Relaxed crystal structures

Mn2NF (Cm), relaxed in r2SCAN:
{"group": "Cm", "cell": {"a": 5.525, "b": 3.165, "c": 5.664, "beta": 95.03}, "sites": [["Mn", "2a", 0, 0, 0], ["Mn", "2a", 0.4014, 0, 0.3678], ["N", "2a", 0.6963, 0, 0.1722], ["F", "2a", 0.9773, 0, 0.6365]]}
